Relaxed structures: PdPt3S4

In PdPt3S4, one S atom in 16 was replaced by P, Se or I. All runs used one cell of 32 atoms, in which the atoms and the lattice relaxed.

PdPt3S4 (P42/m), relaxed in r2SCAN+rVV10:
{"group": "P4_2/m", "cell": {"a": 6.417, "c": 6.596}, "sites": [["Pd", "2c", 0, 0.5, 0], ["Pt", "2e", 0, 0, 0.25], ["Pt", "4j", 0.2567, 0.5271, 0.5], ["S", "8k", 0.1961, 0.3053, 0.2281]]}

P substituting for S in PdPt3S4 (P42/m), 1 in 16, spin-polarized, relaxed in r2SCAN:
32
Lattice="-6.4306 6.4448 0.012 -6.4283 -6.4425 0.0013 6.4226 0.0043 6.637" pbc="T T T"
Pt -3.037 -1.608 0.004
Pt -9.819 1.658 0.014
Pt -3.386 1.659 0.047
Pd -6.416 3.214 0.013
S -5.171 -4.476 1.519
S -7.705 -1.994 1.518
S -1.249 -1.966 1.5
P -5.173 1.98 1.502
Pt -6.405 0.038 1.669
Pt 0.001 -0.005 1.665
S -4.461 -1.249 1.821
S -1.972 1.25 1.837
S -8.385 1.275 1.816
S -4.466 5.168 1.819
Pt -1.641 -3.38 3.311
Pt -4.784 -3.05 3.331
Pd -9.646 0.009 3.319
Pd -3.217 -0.005 3.346
Pt -1.686 3.044 3.323
Pt -4.784 3.359 3.301
S -1.948 -5.169 4.802
S -4.479 -1.271 4.841
S 1.955 -1.231 4.845
Pt -6.438 0.009 4.942
S -1.976 1.269 4.856
Pt -0.007 0.01 5.011
S -1.262 -1.967 5.134
S -5.176 1.966 5.127
S -1.296 4.508 5.101
S 1.261 1.967 5.155
Pd -0.01 -3.229 6.639
Pt -3.056 -1.678 6.644

P substituting for S in PdPt3S4 (P42/m), 1 in 16, spin-polarized, relaxed in PBEsol:
32
Lattice="-6.3736 6.3891 0.0127 -6.3706 -6.3861 -0.0002 6.3657 0.0051 6.5973" pbc="T T T"
Pt -3.022 -1.596 0.004
Pt -9.72 1.647 0.015
Pt -3.334 1.642 0.038
S -5.121 -4.438 1.505
S -7.64 -1.972 1.502
S -1.239 -1.947 1.483
P -5.119 1.957 1.492
Pt -6.354 0.026 1.658
Pt 0.003 -0.004 1.656
S -4.423 -1.243 1.815
S -1.95 1.243 1.83
S -8.306 1.268 1.81
S -4.428 5.12 1.816
Pt -1.624 -3.337 3.289
Pt -4.739 -3.036 3.31
Pd -9.56 0.012 3.298
Pd -3.191 -0.002 3.325
Pt -1.674 3.031 3.304
Pt -4.737 3.328 3.292
S -1.931 -5.118 4.766
S -4.442 -1.262 4.805
S 1.935 -1.223 4.808
S -1.957 1.263 4.82
Pt -6.381 0.01 4.909
Pt -0.01 0.012 4.982
S -1.255 -1.946 5.107
S -5.128 1.949 5.105
S 1.255 1.949 5.133
S -1.286 4.47 5.078
Pd -0.012 -3.2 6.599
Pt -3.043 -1.666 6.603
Pd 0.004 3.196 6.606

P substituting for S in PdPt3S4 (P42/m), 1 in 16, spin-polarized, relaxed in r2SCAN+rVV10:
32
Lattice="-6.4041 6.4206 0.0124 -6.4005 -6.417 0.0013 6.3953 0.0039 6.6186" pbc="T T T"
Pt -3.027 -1.605 0.004
Pt -9.775 1.656 0.015
Pt -3.366 1.653 0.045
Pd -6.39 3.204 0.012
S -5.147 -4.459 1.517
S -7.674 -1.984 1.515
S -1.245 -1.958 1.496
P -5.149 1.971 1.499
Pt -6.38 0.036 1.665
Pt 0.002 -0.005 1.661
S -4.443 -1.247 1.814
S -1.962 1.247 1.83
S -8.349 1.273 1.811
S -4.448 5.147 1.814
Pt -1.635 -3.363 3.302
Pt -4.762 -3.041 3.322
Pd -9.605 0.01 3.311
Pd -3.204 -0.004 3.337
Pt -1.68 3.035 3.314
Pt -4.762 3.346 3.295
S -1.94 -5.146 4.791
S -4.461 -1.267 4.83
S 1.945 -1.229 4.832
S -1.967 1.267 4.844
Pt -6.411 0.01 4.929
Pt -0.008 0.01 4.997
S -1.259 -1.958 5.118
S -5.153 1.959 5.113
S 1.258 1.959 5.139
S -1.293 4.492 5.086
Pd -0.01 -3.216 6.621
Pt -3.046 -1.672 6.625

Se substituting for S in PdPt3S4 (P42/m), 1 in 16, relaxed in r2SCAN:
32
Lattice="-6.4586 6.4762 -0.0002 -6.4481 -6.4657 -0.0043 6.4557 -0.0031 6.6393" pbc="T T T"
Pd -6.459 -3.244 0.002
Pt -9.511 -1.668 -0.001
Pt -3.05 -1.634 0.002
Pt -9.86 1.661 0.002
S -5.187 -4.492 1.513
S -7.743 -2.014 1.504
S -1.26 -1.969 1.497
Se -5.188 1.98 1.533
Pt -6.49 -0.062 1.672
Pt 0.005 -0.001 1.664
S -4.487 -1.281 1.81
S -8.425 1.261 1.798
S -1.963 1.251 1.802
S -4.482 5.221 1.824
Pd -3.217 -6.447 3.317
Pt -1.636 -3.412 3.301
Pt -4.792 -3.06 3.314
Pd -3.226 -0.011 3.316
Pt -1.675 3.042 3.313
Pt -4.781 3.474 3.386
S -1.934 -5.194 4.797
S -4.479 -1.268 4.827
S -1.979 1.262 4.832
S 1.977 -1.218 4.861
Pt -6.441 0.015 4.947
Pt -0.003 0.012 4.993
S -1.26 -1.977 5.123
S -5.18 1.995 5.142
S 1.269 1.985 5.128
S -1.287 4.521 5.093
Pt 3.102 1.652 6.605
Pd -0.024 3.271 6.6

Se substituting for S in PdPt3S4 (P42/m), 1 in 16, relaxed in PBEsol:
32
Lattice="-6.405 6.4241 -0.0004 -6.3932 -6.4123 -0.0049 6.4018 -0.0036 6.5946" pbc="T T T"
Pd -6.407 -3.219 0.002
Pt -9.444 -1.66 -0.002
Pt -3.034 -1.619 0.002
Pt -9.766 1.652 0.002
S -5.14 -4.457 1.497
S -7.684 -1.999 1.488
S -1.251 -1.949 1.481
Se -5.141 1.961 1.519
Pt -6.438 -0.066 1.662
Pt 0.006 -0.001 1.654
S -4.452 -1.274 1.803
S -1.945 1.244 1.796
S -8.35 1.257 1.789
S -4.446 5.176 1.817
Pd -3.189 -6.392 3.293
Pt -1.622 -3.371 3.276
Pt -4.746 -3.048 3.291
Pd -3.199 -0.011 3.293
Pt -1.667 3.028 3.292
Pt -4.736 3.438 3.367
S -1.912 -5.147 4.756
S -4.442 -1.263 4.788
S 1.959 -1.206 4.824
S -1.961 1.254 4.795
Pt -6.385 0.015 4.906
Pt -0.004 0.012 4.963
S -1.252 -1.959 5.094
S -5.134 1.977 5.112
S 1.262 1.967 5.101
S -1.281 4.488 5.062
Pt 3.091 1.642 6.558
Pd -0.025 3.247 6.553

Se substituting for S in PdPt3S4 (P42/m), 1 in 16, relaxed in r2SCAN+rVV10:
32
Lattice="-6.4337 6.4518 -0.0006 -6.4218 -6.4399 -0.0043 6.4303 -0.0041 6.6197" pbc="T T T"
Pd -6.434 -3.231 0.002
Pt -9.476 -1.663 -0.002
Pt -3.04 -1.629 0.002
Pt -9.818 1.658 0.002
S -5.164 -4.475 1.51
S -7.715 -2.005 1.5
S -1.257 -1.96 1.494
Se -5.166 1.972 1.53
Pt -6.464 -0.062 1.666
Pt 0.006 -0.001 1.659
S -4.47 -1.278 1.803
S -1.955 1.248 1.796
S -8.39 1.26 1.79
S -4.465 5.199 1.816
Pd -3.204 -6.422 3.307
Pt -1.63 -3.395 3.291
Pt -4.771 -3.051 3.304
Pd -3.213 -0.011 3.306
Pt -1.67 3.033 3.303
Pt -4.761 3.458 3.375
S -1.924 -5.172 4.784
S -4.462 -1.265 4.814
S 1.968 -1.215 4.848
S -1.97 1.258 4.82
Pt -6.415 0.015 4.931
Pt -0.003 0.012 4.979
S -1.257 -1.969 5.106
S -5.158 1.987 5.125
S 1.266 1.976 5.111
S -1.284 4.504 5.076
Pt 3.093 1.647 6.585
Pd -0.024 3.258 6.58

I substituting for S in PdPt3S4 (P42/m), 1 in 16, relaxed in r2SCAN:
32
Lattice="-6.499 6.5393 -0.0039 -6.4742 -6.5144 -0.0138 6.4958 -0.0073 6.6846" pbc="T T T"
Pd -6.502 -3.281 0.002
Pt -9.573 -1.694 -0.009
Pt -3.066 -1.634 0.001
Pt -9.919 1.684 0.001
S -5.207 -4.524 1.515
S -7.823 -2.086 1.493
S -1.272 -1.965 1.493
I -5.204 1.988 1.593
Pt -6.587 -0.164 1.698
Pt 0.02 0.004 1.682
S -4.509 -1.322 1.817
S -1.945 1.246 1.804
S -8.488 1.265 1.792
S -4.502 5.302 1.854
Pd -3.22 -6.476 3.341
Pt -1.639 -3.439 3.297
Pt -4.789 -3.091 3.316
Pd -3.228 -0.029 3.326
Pt -1.702 3.046 3.328
Pt -4.772 3.603 3.499
S -1.895 -5.229 4.782
S -4.49 -1.278 4.843
S 1.996 -1.164 4.937
Pt -6.454 0.027 4.949
S -1.996 1.268 4.861
Pt -0.005 0.032 5.028
S -1.262 -1.995 5.15
S 1.284 2.017 5.129
S -1.32 4.586 5.09
S -5.189 2.038 5.198
Pt 3.195 1.676 6.584
Pd -0.059 3.349 6.588

I substituting for S in PdPt3S4 (P42/m), 1 in 16, relaxed in PBEsol:
32
Lattice="-6.4404 6.482 -0.0066 -6.415 -6.4566 -0.0133 6.438 -0.0092 6.6417" pbc="T T T"
Pd -6.448 -3.255 0.001
Pt -9.504 -1.686 -0.011
Pt -3.051 -1.619 0.002
Pt -9.812 1.674 -0.002
S -5.157 -4.486 1.496
S -7.761 -2.07 1.475
S -1.262 -1.945 1.476
I -5.154 1.967 1.574
Pt -6.529 -0.165 1.694
Pt 0.019 0.003 1.674
S -4.471 -1.314 1.813
S -1.929 1.239 1.8
S -8.405 1.262 1.785
S -4.463 5.249 1.847
Pd -3.19 -6.416 3.319
Pt -1.625 -3.392 3.274
Pt -4.737 -3.081 3.293
Pd -3.2 -0.028 3.302
Pt -1.696 3.033 3.309
Pt -4.72 3.555 3.477
S -1.871 -5.177 4.741
S -4.45 -1.277 4.802
S -1.977 1.258 4.822
S 1.98 -1.152 4.899
Pt -6.391 0.025 4.904
Pt -0.006 0.031 4.997
S -1.254 -1.976 5.123
S 1.279 1.995 5.105
S -1.311 4.548 5.06
S -5.139 2.014 5.17
Pt 3.183 1.665 6.541
Pd -0.054 3.319 6.541

I substituting for S in PdPt3S4 (P42/m), 1 in 16, relaxed in r2SCAN+rVV10:
32
Lattice="-6.4737 6.5149 -0.0054 -6.4456 -6.4869 -0.0135 6.4694 -0.0098 6.6648" pbc="T T T"
Pd -6.474 -3.267 0.001
Pt -9.537 -1.687 -0.01
Pt -3.055 -1.628 0.001
Pt -9.874 1.682 0
S -5.183 -4.505 1.511
S -7.793 -2.076 1.489
S -1.267 -1.957 1.491
I -5.181 1.98 1.588
Pt -6.56 -0.161 1.692
Pt 0.02 0.004 1.676
S -4.492 -1.318 1.81
S -1.937 1.243 1.797
S -8.451 1.265 1.784
S -4.486 5.28 1.845
Pd -3.205 -6.449 3.331
Pt -1.632 -3.422 3.287
Pt -4.767 -3.081 3.306
Pd -3.214 -0.029 3.316
Pt -1.697 3.036 3.319
Pt -4.751 3.586 3.486
S -1.883 -5.206 4.769
S -4.472 -1.275 4.829
S -1.986 1.264 4.848
S 1.988 -1.161 4.924
Pt -6.425 0.028 4.932
Pt -0.005 0.031 5.014
S -1.258 -1.986 5.133
S 1.282 2.006 5.114
S -1.317 4.569 5.071
S -5.165 2.029 5.18
Pt 3.184 1.67 6.565
Pd -0.058 3.335 6.567
